Relaxed surfaces of MgH10SO9 (P-1)

Miller indices refer to the conventional cell with roughly a = 6.0 Å, b = 6.3 Å, c = 10.5 Å, alpha = 74.9°, beta = 81.1°, gamma = 70.2°. A slab's termination, or an adsorbate's site, needn't be the most stable one. Unless it was free, the lattice is the bulk crystal's, which may come from another functional.

A (01-1) slab (60 H, 6 Mg, 54 O and 6 S atoms), relaxed in r2SCAN+rVV10 with the first 70 atoms held:
126
Lattice="6.0191 0 0 2.4562 12.7581 0 0 0 30.35" pbc="T T F"
H 5.936 7.017 11.615
H 5.646 0.12 11.716
O 1.568 6.616 11.804
H 4.414 6.64 11.761
H 2.262 1.546 11.935
H 6.893 9.662 11.97
S 2.011 5.242 12.094
O 3.491 5.206 12.218
H 2.677 11.536 12.224
O 3.711 9.812 12.424
O 8.103 12.264 12.474
O 5.641 2.682 12.554
H 5.149 11.209 12.645
H 4.693 2.592 12.802
H 6.46 11.973 12.992
H 6.004 3.356 13.149
O 5.512 11.883 13.239
O 3.05 2.3 13.32
O 1.423 4.752 13.369
H 2.457 3.029 13.57
O 7.662 9.358 13.576
S 3.123 9.322 13.699
H 4.26 4.902 13.823
H 0.416 0.26 13.859
O 3.566 7.949 13.99
H 6.739 7.924 14.032
H 3.05 1.686 14.077
H 5.217 7.547 14.178
O 6.127 7.261 14.405
O 4.818 4.682 14.595
O 0.952 0.45 14.658
O 3.537 10.234 14.791
H 6.864 10.13 15.002
H 4.325 4.063 15.17
Mg 6.617 5.457 15.175
H 2.889 6.851 15.18
Mg 4.835 11.836 15.175
H 0.35 0.784 15.348
O 3.677 0.68 15.559
O 6.262 10.464 15.692
O 2.396 6.232 15.755
O 1.087 3.653 15.945
H 1.997 3.367 16.172
H 6.494 2.99 16.318
H 4.164 9.227 16.273
O 3.648 2.965 16.36
H 2.954 6.012 16.527
H 6.798 10.654 16.491
S 4.091 1.592 16.651
O 5.571 1.556 16.774
H 4.757 7.885 16.781
O 5.791 6.162 16.981
O 4.164 8.614 17.03
O 4.158 11.789 17.111
H 7.229 7.558 17.201
H 3.21 11.699 17.358
H 2.521 8.322 17.548
H 4.522 12.463 17.705
O 7.593 8.232 17.796
O 3.503 1.102 17.926
O 7.586 11.408 17.876
O 3.723 5.707 18.132
H 6.993 12.136 18.126
S 5.203 5.672 18.256
H 0.321 1.251 18.38
H 4.952 9.367 18.415
O 5.646 4.298 18.546
H 2.8 4.274 18.589
H 7.587 10.794 18.634
H 1.278 3.897 18.735
H 3.69 3.347 7.04
H 4.04 2.001 7.729
O 3.506 2.823 7.824
O 5.116 0.583 7.956
H 0.436 1.788 8.207
H 1.79 2.597 8.312
O 0.863 2.564 8.618
O 3.173 0.003 9.283
S 4.651 0.086 9.26
H 4.223 3.65 9.319
H 3.279 10.97 9.389
H 4.797 11.366 9.361
O 4.184 10.598 9.498
O 7.66 11.485 9.54
H 2.093 8.774 9.669
O 2.79 8.221 10.037
O 4.785 3.959 10.053
O 5.087 1.024 10.331
H 2.332 0.93 10.483
Mg 6.337 2.728 10.598
H 2.332 7.572 10.628
H 6.84 10.512 10.616
H 4.203 4.317 10.745
Mg 4.494 9.092 10.751
O 1.6 4.326 11.018
O 1.736 1.35 11.135
O 6.386 9.797 11.137
O 5.027 7.314 11.4
O 2.187 3.6 18.95
O 0.828 1.117 19.213
O 5.478 9.563 19.215
O 5.614 6.588 19.332
Mg 2.72 1.822 19.599
H 3.011 6.597 19.605
H 0.374 0.402 19.734
H 4.882 3.342 19.722
Mg 6.896 8.186 19.752
H 4.882 9.984 19.867
O 2.127 9.89 20.019
O 4.424 2.693 20.313
O 2.429 6.955 20.297
H 5.121 2.14 20.681
O 8.029 12.187 20.81
O 3.03 0.316 20.852
H 2.991 7.264 21.031
H 4.874 12.306 20.989
H 6.391 12.703 20.961
S 2.563 10.828 21.09
O 4.041 10.911 21.067
O 6.351 8.349 21.732
H 5.424 8.317 22.038
H 6.778 9.126 22.143
O 2.098 10.331 22.394
O 3.708 8.091 22.526
H 3.174 8.913 22.621
H 3.524 7.567 23.31

A (111) slab (60 H, 6 Mg, 54 O and 6 S atoms), relaxed in r2SCAN+rVV10:
126
Lattice="7.043 0 0 -2.733 10.2816 0 0 0 28.9921" pbc="T T F"
H 6.071 1.979 7.083
H 4.591 2.329 7.395
H -1.374 8.714 7.547
O 5.512 2.603 7.554
H 3.773 6.348 7.769
O 0.876 6.186 8.031
H 2.476 7.083 8.147
O 3.455 7.182 8.13
O 2.807 2.06 8.18
H 2.872 2.985 8.465
O -1.281 8.985 8.466
H -0.304 9.056 8.622
H 1.294 1.613 8.848
H 3.376 1.594 8.833
O 1.328 9.247 8.863
O 0.453 1.436 9.327
S 0.224 5.745 9.252
O -1.219 6.155 9.275
H 0.335 0.477 9.403
O 0.247 4.252 9.368
Mg 5.956 2.704 9.646
H 4.679 4.865 9.632
O 4.311 3.956 9.685
Mg 4.632 7.785 9.749
O 4.67 1.057 9.918
S 1.967 9.849 10.029
O 3.392 9.425 10.136
H 3.632 3.945 10.4
O 0.905 6.316 10.443
H 1.4 3.82 10.765
H 2.591 6.425 10.817
O 3.544 6.596 10.985
H -0.31 8.682 11.214
O 2.188 3.652 11.321
O -1.256 8.443 11.266
O 1.271 9.472 11.288
O 6.238 2.876 11.654
H 3.853 6.011 11.703
H 2.299 1.996 11.93
H 3.027 0.593 11.989
H 0.318 6.144 11.976
H 3.829 10.182 11.973
H 2.054 4.176 12.13
H 6.351 2.057 12.186
H 5.663 3.482 12.158
H -1.454 8.237 12.204
O 2.409 1.179 12.462
H 2.001 8.362 12.545
O 6.438 0.431 12.779
O 4.67 4.831 12.817
O 0.093 6.027 12.93
H -0.828 5.712 12.971
H 0.201 0.299 13.311
O 2.274 7.913 13.368
H 3.249 7.973 13.434
H 5.016 0.305 13.83
O -2.07 7.965 13.775
O 2.527 4.967 13.908
S 3.928 4.494 14.06
O 3.917 3.022 14.232
H 1.094 3.561 14.435
O 4.289 0.21 14.483
Mg 2.62 1.407 14.496
O 0.952 2.604 14.509
Mg 1.254 6.548 14.496
H 1.414 9.535 14.557
O -1.409 10.074 14.761
S -1.42 8.601 14.932
O -0.019 8.128 15.084
H 0.225 2.509 15.162
O 4.578 5.131 15.217
H -0.741 5.123 15.558
O 0.235 5.183 15.624
H 5.04 2.515 15.681
H 3.337 7.384 16.021
O 2.415 7.069 16.062
O 5.846 2.384 16.213
O -2.162 8.265 16.175
H 0.507 4.734 16.447
O 2.832 1.635 16.531
H 5.933 0.757 16.806
H 3.962 4.859 16.788
H 3.888 9.614 16.834
H 0.454 8.92 16.862
H 2.214 2.222 17.003
H 5.722 2.914 17.019
H 2.19 6.952 17.016
H 2.942 0.818 17.062
H -1.345 7.084 17.289
O 3.313 10.22 17.338
O 1.237 3.624 17.704
O 3.764 4.653 17.726
O 0.32 9.444 17.671
H 2.818 4.414 17.778
O -1.036 6.5 18.007
H -0.083 6.671 18.175
H 1.108 9.276 18.227
O 1.603 6.78 18.549
H -1.124 9.151 18.593
O -0.884 3.671 18.857
S 0.541 3.247 18.963
O 0.571 1.757 19.074
Mg 4.919 5.31 19.243
Mg 6.328 0.11 19.347
O -1.803 9.139 19.308
H -2.171 8.231 19.36
H 4.906 2.337 19.589
O 2.261 8.844 19.625
O 4.788 1.378 19.666
O 3.727 6.94 19.717
S 2.284 7.351 19.74
H 3.947 1.201 20.144
O 1.18 3.848 20.129
H 1.865 1.22 20.159
H 2.812 4.039 20.37
O 3.789 4.111 20.526
H -0.364 10.111 20.527
O 2.434 0.754 20.812
H 0.032 6.013 20.845
O -0.947 5.914 20.862
O 1.632 6.91 20.961
H -1.265 6.748 21.223
O 6.772 0.211 21.438
H 3.882 4.382 21.445
H 0.65 0.485 21.597
H 6.213 0.835 21.909

A (11-1) slab (60 H, 6 Mg, 54 O and 6 S atoms), relaxed in r2SCAN+rVV10 with the first 52 atoms held:
126
Lattice="7.043 0 0 -2.4226 12.4144 0 0 0 27.6191" pbc="T T F"
O 3.635 5.636 11.386
H 4.108 10.88 11.546
H 5.352 5.931 11.594
O -0.721 6.065 11.567
H 1.311 1.092 11.772
H 5.409 1.395 11.846
H -1.055 8.971 12.024
H 0.19 4.022 12.071
O 5.019 8.837 12.05
O 0.663 9.266 12.231
O 2.985 3.521 12.371
H -0.42 6.339 12.455
H 3.041 6.743 12.546
S 1.315 10.562 12.481
O 1.43 1.007 12.742
H 2.039 0.263 12.902
O 0.022 3.496 12.868
O 2.722 10.373 12.921
H -0.715 3.95 13.336
O 2.828 7.378 13.262
H 3.167 12.275 13.433
O 5.474 0.823 13.512
H 1.9 7.217 13.522
O 0.585 11.295 13.547
H 4.115 4.314 13.673
Mg 1.677 2.734 13.81
Mg 3.987 8.941 13.81
H 6.282 1.153 13.946
O 4.923 4.645 14.107
O 0.345 6.587 14.072
H -0.969 10.665 14.097
H 4.807 5.607 14.186
H 4.069 1.518 14.283
O -1.897 10.504 14.357
H 1.315 5.204 14.717
O 5.252 7.509 14.698
O 3.332 1.971 14.751
O 1.924 4.461 14.877
S -0.384 7.32 15.138
H -2.11 11.139 15.073
O 0.369 1.947 15.248
H 1.351 11.543 15.164
O 0.268 8.616 15.388
H 3.164 1.446 15.548
H 1.986 8.911 15.596
O 2.955 9.045 15.569
H 4.987 4.072 15.773
H 2.043 4.376 15.848
H 2.622 11.951 16.025
H 3.866 7.002 16.073
O 1.652 11.817 16.052
O 4.339 12.246 16.233
H 1.19 6.399 7.272
O 4.939 8.973 7.489
H 2.786 10.595 7.677
O 4.218 6.686 7.993
O 1.546 6.033 8.085
H 2.506 6.256 8.079
H 5.377 5.391 8.446
H -1.213 10.201 8.381
S 4.83 7.927 8.511
O 2.736 10.652 8.634
O 3.354 0.452 8.847
H 0.27 12.136 8.786
O 5.984 4.819 8.966
H 3.213 9.845 8.974
O -0.876 7.635 9.081
O -0.778 10.745 9.087
H 2.829 1.208 9.15
H 5.344 4.293 9.481
H -0.191 10.115 9.527
O 3.957 8.478 9.623
Mg 0.349 6.103 9.789
Mg 2.488 12.163 9.951
O 1.013 1.795 10.111
H 1.192 2.754 10.123
O 3.778 3.572 10.112
H 0.051 1.739 10.247
H 2.489 7.712 10.185
H -2.057 11.182 10.268
O 1.587 7.5 10.499
O 1.605 4.52 10.643
H 4.698 2.295 10.715
O 4.235 11.51 10.814
O 5.296 1.519 10.866
S 3.006 4.329 11.123
H 4.709 8.595 11.146
H 1.329 8.177 11.156
O 1.282 11.374 11.249
O -0.351 6.508 16.37
S 0.348 1.139 16.496
H 3.265 9.287 16.473
H -0.398 9.704 16.463
O 5.1 3.948 16.753
O 3.739 6.372 16.805
H 5.698 3.173 16.905
O 1.749 0.947 16.976
O -0.656 10.382 17.12
H 3.303 3.729 17.373
H 2.988 6.699 17.352
H -1.558 10.17 17.434
O 6.618 1.895 17.507
H 2.161 2.714 17.496
O 2.341 3.672 17.508
Mg 5.486 5.719 17.668
Mg 0.582 11.779 17.83
O 4.017 9.404 17.996
H 5.053 1.175 18.138
H 1.122 7.767 18.092
H 0.525 4.259 18.469
O 1.709 7.136 18.532
O 1.807 10.247 18.538
H 4.761 8.037 18.645
O 4.412 0.649 18.653
O -0.001 5.016 18.772
H 0.661 5.746 18.833
O 5.238 7.23 18.985
S 3.143 9.955 19.108
H 5.019 0.076 19.173
H 2.144 7.68 19.238
H -1.575 11.626 19.54
O -0.615 11.849 19.534
O 3.756 11.195 19.626
H 5.188 7.287 19.942
O 3.035 8.909 20.13
H -0.259 11.482 20.347
